Relaxed structures: Fm-3m Al(110) on P-4m2 InGaP2(100) [zincblende (110)]

6 cells of Al(110) on 3 of InGaP2(100), with [1-11] along [011]; the film is strained by +1.5% and +0.2% in the plane and −0.5% along its normal. The learned potential PET-MAD placed the film on the substrate, for up to three pairs of terminations. DFT then relaxed up to 6 Å on each side of the interface, with the rest of the substrate held and the rest of the film rigid, and the same atoms of each slab alone.

The interface (Al54Ga18In18P36), relaxed in r2SCAN+rVV10:
126
Lattice="3.9847 5.7092 0 -7.9693 5.7092 0 0 0 50.4" pbc="T T F"
P -0.005 1.449 7.446
P -3.989 7.159 7.446
P -0.005 7.159 7.446
Ga -1.996 2.497 8.14
Ga -5.981 8.206 8.14
Ga -1.996 8.206 8.14
In 0.002 0.016 9.583
In -3.983 5.725 9.583
In 0.002 5.725 9.583
P -1.992 4.179 9.758
P 1.992 4.179 9.758
P -1.992 9.888 9.758
P 0.002 1.523 11.667
Ga -1.99 2.837 11.731
P -3.983 7.232 11.667
P 0.002 7.232 11.667
Ga -5.975 8.547 11.731
Ga -1.99 8.547 11.731
In 0 0 13.69
P -1.992 4.161 13.69
P 1.992 4.161 13.69
In -3.985 5.709 13.69
In 0 5.709 13.69
P -1.992 9.87 13.69
P 0 1.548 15.682
Ga -1.992 2.855 15.682
Ga 1.992 2.855 15.682
P -3.985 7.257 15.682
P 0 7.257 15.682
Ga -1.992 8.564 15.682
In 0 0 17.674
P -1.992 4.161 17.674
P 1.992 4.161 17.674
In -3.985 5.709 17.674
In 0 5.709 17.674
P -1.992 9.87 17.674
P 0 1.548 19.667
Ga -1.992 2.855 19.667
Ga 1.992 2.855 19.667
P -3.985 7.257 19.667
P 0 7.257 19.667
Ga -1.992 8.564 19.667
In 0 0 21.659
P -1.992 4.161 21.659
P 1.992 4.161 21.659
In -3.985 5.709 21.659
In 0 5.709 21.659
P -1.992 9.87 21.659
P 0 1.548 23.651
Ga -1.992 2.855 23.651
Ga 1.992 2.855 23.651
P -3.985 7.257 23.651
P 0 7.257 23.651
Ga -1.992 8.564 23.651
P 2.011 4.159 25.633
In -3.999 5.701 25.646
P -2.014 9.874 25.603
In -0.003 0.021 25.651
P -2.001 4.15 25.669
In 0.008 5.683 25.651
Ga -2.001 8.511 27.52
P 0.031 1.602 27.63
Ga 2.015 2.896 27.648
P -0.022 7.238 27.632
Ga -2.006 2.83 27.669
P -4.003 7.217 27.666
P 1.833 4.416 29.5
In -7.915 5.684 29.525
P -2.018 9.665 29.537
In -4.037 5.619 29.669
P -1.999 3.969 29.822
In -0.195 6.114 29.933
Al -1.845 8.128 31.451
Al -3.14 3.026 31.829
Al 2.143 4.683 31.834
Al -0.528 3.846 31.922
Al -7.067 5.97 32.031
Al -4.422 6.951 31.975
Al 0.162 6.288 33.046
Al -1.244 1.543 33.193
Al -5.067 4.451 33.203
Al -2.438 5.38 33.225
Al -3.765 9.237 33.232
Al 1.472 2.537 33.311
Al -1.755 7.739 34.528
Al -3.138 2.986 34.634
Al 2.153 4.925 34.619
Al -4.437 6.816 34.644
Al -0.486 3.953 34.678
Al -7.133 5.873 34.676
Al -1.161 1.574 36.001
Al 1.519 2.54 36.033
Al -5.122 4.415 35.986
Al -2.46 5.379 35.997
Al 0.184 6.32 36.001
Al -3.786 9.178 35.98
Al -3.126 3.001 37.421
Al -0.47 3.952 37.421
Al 2.187 4.904 37.421
Al -7.111 5.855 37.421
Al -4.454 6.807 37.421
Al -1.798 7.758 37.421
Al -1.135 1.571 38.852
Al 1.522 2.523 38.852
Al -5.119 4.426 38.852
Al -2.463 5.377 38.852
Al 0.194 6.329 38.852
Al -3.791 9.184 38.852
Al -3.127 2.998 40.209
Al -0.471 3.95 40.209
Al 2.186 4.901 40.209
Al -7.112 5.853 40.209
Al -4.455 6.804 40.209
Al -1.799 7.756 40.209
Al -1.141 1.568 41.676
Al 1.515 2.52 41.676
Al -5.126 4.423 41.676
Al -2.469 5.374 41.676
Al 0.187 6.326 41.676
Al -3.797 9.181 41.676
Al -3.132 2.994 42.971
Al -0.476 3.945 42.971
Al 2.181 4.897 42.971
Al -7.117 5.848 42.971
Al -4.461 6.8 42.971
Al -1.804 7.751 42.971

The strained slab of Fm-3m Al(110) alone (Al54), relaxed in r2SCAN+rVV10:
54
Lattice="3.9847 5.7092 0 -7.9693 5.7092 0 0 0 25.6" pbc="T T F"
Al -3.145 2.965 7.203
Al -0.488 3.917 7.203
Al 2.168 4.868 7.203
Al -7.13 5.82 7.203
Al -4.473 6.771 7.203
Al -1.817 7.723 7.203
Al -1.153 1.538 8.548
Al 1.504 2.49 8.548
Al -5.137 4.393 8.548
Al -2.481 5.344 8.548
Al 0.176 6.296 8.548
Al -3.809 9.15 8.548
Al -3.144 2.966 9.966
Al -0.488 3.917 9.966
Al 2.168 4.869 9.966
Al -7.129 5.821 9.966
Al -4.473 6.772 9.966
Al -1.816 7.724 9.966
Al -1.152 1.539 11.34
Al 1.504 2.491 11.34
Al -5.137 4.394 11.34
Al -2.48 5.345 11.34
Al 0.176 6.297 11.34
Al -3.808 9.152 11.34
Al -3.143 2.967 12.793
Al -0.487 3.919 12.793
Al 2.17 4.87 12.793
Al -7.128 5.822 12.793
Al -4.471 6.773 12.793
Al -1.815 7.725 12.793
Al -1.151 1.538 14.224
Al 1.505 2.489 14.224
Al -5.136 4.392 14.224
Al -2.48 5.344 14.224
Al 0.177 6.295 14.224
Al -3.808 9.15 14.224
Al -3.144 2.965 15.582
Al -0.488 3.916 15.582
Al 2.169 4.868 15.582
Al -7.129 5.819 15.582
Al -4.472 6.771 15.582
Al -1.816 7.722 15.582
Al -1.158 1.535 17.049
Al 1.498 2.486 17.049
Al -5.143 4.389 17.049
Al -2.486 5.341 17.049
Al 0.17 6.292 17.049
Al -3.815 9.147 17.049
Al -3.149 2.96 18.344
Al -0.493 3.911 18.344
Al 2.164 4.863 18.344
Al -7.134 5.815 18.344
Al -4.478 6.766 18.344
Al -1.821 7.718 18.344

The interface (Al54Ga18In18P36), relaxed in r2SCAN+rVV10:
126
Lattice="3.9847 5.7092 0 -7.9693 5.7092 0 0 0 50.4" pbc="T T F"
P -1.998 3.951 7.569
P 1.987 3.951 7.569
P -1.998 9.66 7.569
In -3.991 5.305 8.136
In -0.006 5.305 8.136
In -3.991 11.014 8.136
P 0.001 1.534 9.709
Ga -1.99 2.845 9.679
P -3.984 7.243 9.709
P 0.001 7.243 9.709
Ga -5.975 8.554 9.679
Ga -1.99 8.554 9.679
P -1.993 4.134 11.709
P 1.992 4.134 11.709
In -3.984 5.697 11.741
In 0.001 5.697 11.741
P -1.993 9.843 11.709
In -3.984 11.406 11.741
P 0 1.548 13.71
Ga -1.992 2.855 13.71
Ga 1.992 2.855 13.71
P -3.985 7.257 13.71
P 0 7.257 13.71
Ga -1.992 8.564 13.71
In 0 0 15.702
P -1.992 4.161 15.702
P 1.992 4.161 15.702
In -3.985 5.709 15.702
In 0 5.709 15.702
P -1.992 9.87 15.702
P 0 1.548 17.695
Ga -1.992 2.855 17.695
Ga 1.992 2.855 17.695
P -3.985 7.257 17.695
P 0 7.257 17.695
Ga -1.992 8.564 17.695
In 0 0 19.687
P -1.992 4.161 19.687
P 1.992 4.161 19.687
In -3.985 5.709 19.687
In 0 5.709 19.687
P -1.992 9.87 19.687
P 0 1.548 21.679
Ga -1.992 2.855 21.679
Ga 1.992 2.855 21.679
P -3.985 7.257 21.679
P 0 7.257 21.679
Ga -1.992 8.564 21.679
In 0 0 23.671
P -1.992 4.161 23.671
P 1.992 4.161 23.671
In -3.985 5.709 23.671
In 0 5.709 23.671
P -1.992 9.87 23.671
Ga -1.995 2.845 25.644
Ga -1.987 8.531 25.628
P -0.006 1.561 25.661
Ga 1.987 2.867 25.659
P -3.99 7.247 25.681
P 0.005 7.231 25.712
P -1.973 4.14 27.64
P 1.968 4.175 27.646
P -2.003 9.864 27.556
In -3.98 11.406 27.623
In -3.991 5.682 27.679
In -0.011 5.759 27.801
Ga -1.748 2.876 29.615
Ga -5.941 8.51 29.575
P -3.943 7.218 29.681
Ga -2.182 8.918 29.726
P 0.181 1.28 29.81
P -0.195 7.412 29.825
Al -6.945 5.121 31.425
Al -0.285 3.064 31.742
Al -4.233 6.027 31.722
Al 2.391 4.088 31.782
Al -1.526 6.829 31.83
Al -2.915 2.11 31.907
Al -4.92 3.598 33.035
Al -0.937 0.702 33.076
Al -2.295 4.559 33.08
Al 0.39 5.42 33.15
Al -6.217 7.354 33.093
Al -3.539 8.36 33.097
Al -6.892 4.986 34.436
Al -0.309 3.097 34.509
Al 2.38 4.013 34.513
Al -4.229 5.972 34.508
Al -2.929 2.147 34.562
Al -1.581 6.911 34.559
Al -0.934 0.71 35.859
Al -4.918 3.573 35.871
Al -2.274 4.521 35.9
Al 0.392 5.466 35.888
Al -6.255 7.375 35.859
Al -3.582 8.325 35.876
Al -2.933 2.143 37.296
Al -0.277 3.094 37.296
Al 2.38 4.046 37.296
Al -6.918 4.997 37.296
Al -4.261 5.949 37.296
Al -1.605 6.9 37.296
Al -0.942 0.713 38.727
Al -4.926 3.568 38.727
Al -2.27 4.519 38.727
Al 0.387 5.471 38.727
Al -6.254 7.374 38.727
Al -3.598 8.326 38.727
Al -2.934 2.14 40.084
Al -0.278 3.092 40.084
Al 2.379 4.043 40.084
Al -6.919 4.995 40.084
Al -4.262 5.946 40.084
Al -1.606 6.898 40.084
Al -0.948 0.71 41.552
Al -4.933 3.565 41.552
Al -2.276 4.516 41.552
Al 0.38 5.468 41.552
Al -6.261 7.371 41.552
Al -3.604 8.322 41.552
Al -2.939 2.136 42.846
Al -0.283 3.087 42.846
Al 2.374 4.038 42.846
Al -6.924 4.99 42.846
Al -4.267 5.942 42.846
Al -1.611 6.893 42.846
